Relaxed structures: amorphous B41N33C26 at 2.477 g/cm³

A learned potential made each cell by melting and quenching, and DFT then relaxed it at 0 K.

A cell of the glass, at a fixed density (41 B, 26 C and 33 N atoms), relaxed in r2SCAN+rVV10:
100
Lattice="9.346 0 0 0 9.346 0 0 0 9.346" pbc="T T T"
B 6.737 8.391 0.177
N 7.978 4.655 0.342
B 8.618 1.869 0.442
N 3.196 7.45 0.376
N 0.008 0.64 0.544
B 5.142 3.046 0.483
B 1.99 3.602 0.525
B 1.946 8.092 0.477
N 7.57 7.294 0.588
N 2.651 2.294 0.687
C 5.006 0.568 1.207
N 5.902 8.901 1.312
C 4.368 5.723 1.423
N 8.053 2.468 1.582
B 7.786 3.901 1.557
C 3.45 6.791 1.603
B 0.49 0.111 1.847
N 1.618 8.529 1.814
B 8.059 7.275 1.921
B 3.04 1.962 2.046
C 5.198 3.398 1.979
N 9.31 6.609 2.125
B 1.617 3.822 2.202
C 4.202 0.965 2.381
C 4.909 4.744 2.362
B 2.328 7.399 2.545
B 6.065 8.254 2.648
B 7.929 1.536 2.682
C 9.09 5.528 2.677
B 5.42 2.103 2.813
N 9.024 0.572 2.944
C 7.893 4.641 2.938
N 2.317 2.83 2.973
N 7.331 7.744 3.004
N 0.812 4.687 3.177
B 4.017 9.132 3.445
C 6.65 1.545 3.54
C 5.471 5.209 3.649
N 5.021 8.153 3.598
B 8.938 3.841 3.742
C 6.799 5.065 3.84
N 2 6.868 3.918
B 1.894 5.44 3.998
B 2.779 3.167 4.324
B 9.078 0.292 4.355
B 7.714 7.764 4.415
N 2.878 9.063 4.363
N 8.792 2.77 4.543
N 2.763 4.574 4.669
C 6.721 0.721 4.769
B 2.369 0.939 4.753
B 7.283 2.302 4.799
N 4.819 5.906 4.763
B 5.075 7.337 4.865
B 2.128 7.91 4.87
N 0.911 0.924 5.116
N 3.185 2.076 5.132
C 7.37 5.367 5.158
C 7.845 9.13 5.192
B 0.447 2.31 5.427
C 7.857 6.65 5.392
B 3.878 5.071 5.492
B 5.608 0.249 5.736
C 6.666 3.131 5.889
C 7.31 4.402 6.137
N 5.238 8.149 6.057
N 1.409 8.134 6.171
B 0.801 0.053 6.315
B 3.698 1.76 6.491
N 0.746 2.964 6.635
C 5.682 2.717 6.726
C 5.15 1.282 6.762
N 3.881 4.568 6.849
C 7.971 7.079 6.763
B 7.632 8.614 6.833
N 0.11 0.636 7.419
C 7.869 4.719 7.379
B 5.567 7.72 7.436
B 9.23 2.072 7.465
B 4.948 3.841 7.498
N 2.627 6.507 7.514
B 1.617 7.515 7.453
N 2.882 1.952 7.646
B 1.863 2.996 7.563
B 2.753 5.079 7.673
C 7.997 6.085 7.722
C 5.579 0.741 8.088
C 6.576 8.991 8.088
N 5.093 6.635 8.303
N 8.463 2.607 8.539
C 8.065 3.916 8.511
N 1.962 4.137 8.495
B 3.669 6.936 8.474
N 1.151 8.179 8.649
B 0.351 9.341 8.677
N 5.156 4.116 8.893
B 3.428 1.772 8.963
B 7.895 6.108 9.219
C 4.901 1.311 9.292
B 4.977 5.531 9.31

A cell of the glass, at a fixed density (41 B, 26 C and 33 N atoms), relaxed in r2SCAN+rVV10:
100
Lattice="9.346 0 0 0 9.346 0 0 0 9.346" pbc="T T T"
B 1.049 3.975 0.001
B 7.404 0.569 0.073
N 2.028 1.251 0.588
B 3.434 1.135 0.688
N 6.426 1.665 0.784
C 4.943 4.332 0.807
C 4.469 5.74 0.94
N 8.03 8.983 1.084
N 0.595 3.475 1.315
C 8.205 6.042 1.263
C 7.081 2.795 1.397
N 7.018 6.709 1.409
B 6.978 8.12 1.44
B 8.65 2.587 1.559
B 1.293 1.974 1.771
B 6.054 3.927 1.844
N 4.103 1.273 1.923
B 3.212 6.117 1.891
N 5.71 8.642 1.947
N 9.283 1.404 1.998
B 9 9.345 2.02
B 5.505 0.842 2.067
B 5.78 6.247 2.141
C 4.998 7.602 2.437
B 0.794 4.61 2.527
C 8.781 5.603 2.517
N 2.272 5.205 2.583
C 3.554 7.52 2.609
N 0.253 8.329 2.919
B 3.431 1.881 3.028
N 2.046 2.142 3.036
C 6.247 4.937 3.115
B 9.169 7.006 3.247
N 6.155 1.222 3.355
C 7.744 4.784 3.374
C 2.891 8.258 3.582
N 0.452 3.858 3.854
B 2.848 5.356 3.91
B 1.35 8.673 3.864
B 1.448 2.85 4.139
C 8.395 3.781 4.07
B 5.554 2.246 4.195
N 4.144 2.312 4.185
B 6.102 0.28 4.43
B 5.422 5.234 4.475
N 4.052 4.963 4.717
N 9.179 6.691 4.716
C 3.612 8.651 4.758
C 5.072 8.523 4.883
B 7.778 2.662 5.06
N 2.191 5.926 5.064
C 7.431 0.149 5.268
N 6.302 2.79 5.296
C 1.316 9.231 5.298
B 3.45 2.453 5.406
B 0.869 5.905 5.356
C 5.959 7.55 5.371
C 7.323 8.084 5.441
C 8.35 1.173 5.466
N 2.05 2.75 5.477
N 5.89 6.142 5.633
C 8.313 7.073 5.617
C 2.668 9.124 5.715
B 3.223 5.367 5.925
B 0.301 0.589 6.173
N 4.191 2.29 6.633
B 5.635 2.577 6.561
B 1.45 3.218 6.689
C 0.219 4.092 6.71
N 0.494 5.512 6.713
C 8.27 3.825 7.037
B 6.319 5.724 6.972
B 8.519 6.211 6.985
N 3.038 0.054 7.052
N 7.572 5.019 7.131
B 3.821 1.155 7.45
N 3.009 5.162 7.364
B 7.747 2.494 7.705
C 0.257 0.518 7.837
N 6.316 2.44 7.777
B 1.638 5.907 7.817
N 1.647 7.468 7.884
B 2.896 8.197 7.933
B 0.415 8.218 8.044
C 1.854 3.029 8.206
B 3.313 3.853 8.152
N 6.012 6.489 8.17
N 8.54 7.187 8.243
C 8.43 1.25 8.359
B 6.994 7.541 8.402
B 1.465 1.555 8.627
N 6.478 8.869 8.644
N 4.093 7.891 8.658
B 5.061 8.975 8.688
N 4.413 0.987 8.81
B 5.434 2.174 8.998
B 4.746 6.612 8.969
C 4.55 3.519 9.12
N 0.904 5.388 9.054
B 9.051 6.148 9.324

A cell of the glass, at a fixed density (41 B, 26 C and 33 N atoms), relaxed in r2SCAN+rVV10:
100
Lattice="9.346 0 0 0 9.346 0 0 0 9.346" pbc="T T T"
C 4.048 2.423 0.301
C 6.814 2.759 0.262
B 5.512 1.7 0.466
C 1.651 2.009 0.479
N 8.546 1.099 0.648
B 7.412 7.184 0.778
C 2.966 1.714 0.857
C 4.852 5.008 0.978
N 6.723 8.372 1.229
B 0.688 1.179 1.324
B 7.568 0.26 1.538
B 0.289 5.88 1.48
B 1.384 7.931 1.538
C 4.095 8.502 1.483
B 2.941 0.293 1.596
C 6.891 3.306 1.72
N 8.327 6.646 1.683
N 0.141 4.426 1.793
N 3.867 5.658 1.76
B 5.56 8.967 1.758
N 1.58 9.324 1.836
N 6.017 1.055 1.902
B 5.489 3.985 1.934
B 8.109 4.085 2.247
B 3.731 7.099 2.158
N 1.338 6.725 2.325
N 0.438 2.122 2.576
B 0.917 3.573 2.643
N 8.338 0.051 2.798
B 6.446 2.15 2.773
B 3.432 4.599 2.827
N 4.568 3.749 2.995
C 7.981 6.972 3.013
B 8.952 1.278 3.339
C 2.115 4.14 3.649
B 1.998 6.503 3.617
N 3.349 7.101 3.631
C 8.113 8.316 3.586
C 7.947 4.591 3.712
C 7.707 6.008 3.891
B 4.742 2.775 4.025
C 6.264 2.479 4.348
B 4.443 6.699 4.542
N 3.625 2.125 4.648
B 2.419 2.897 4.634
N 8.675 1.541 4.682
B 7.089 3.801 4.805
C 8.858 4.083 4.754
C 1.649 5.364 4.757
N 5.733 7.244 4.933
B 0.064 2.686 5.041
C 8.304 8.434 4.963
N 5.105 0.303 5.252
N 4.166 5.49 5.28
B 7.035 6.376 5.275
B 8.792 0.4 5.47
B 3.824 0.915 5.483
B 6.07 1.406 5.457
N 1.394 2.421 5.53
C 0.426 4.933 5.517
B 5.204 4.748 5.822
N 6.658 4.963 5.846
B 2.826 5.52 5.848
B 5.649 8.403 5.76
C 8.139 7.373 5.887
B 1.526 1.193 6.261
N 2.799 0.517 6.482
N 0.311 0.464 6.59
C 4.91 3.532 6.672
B 7.355 3.977 6.776
N 6.412 1.59 6.9
C 0.431 4.766 6.907
N 8.911 7.416 6.989
N 6.191 8.41 7.112
N 3.768 3.551 7.214
N 2.671 6.004 7.201
B 0.411 8.577 7.238
C 6.175 2.983 7.293
C 8.746 3.948 7.493
B 2.699 8.877 7.578
B 6.01 0.405 7.676
B 3.816 6.699 7.825
B 1.547 5.275 7.905
B 6.246 7.152 7.902
N 5.186 6.173 8.001
B 8.73 6.647 8.249
N 3.748 8.069 8.197
N 1.459 8.466 8.166
C 9.119 3.095 8.598
B 3.457 3.442 8.609
C 6.253 3.621 8.592
N 2.046 4.034 8.699
N 7.412 6.774 8.738
N 5.283 0.539 8.877
B 5.421 5.024 8.917
C 1.165 3.094 9.033
N 0.581 6.247 9.073
C 8.188 2.188 9.31
B 1.245 7.553 9.259
B 4.424 8.772 9.264
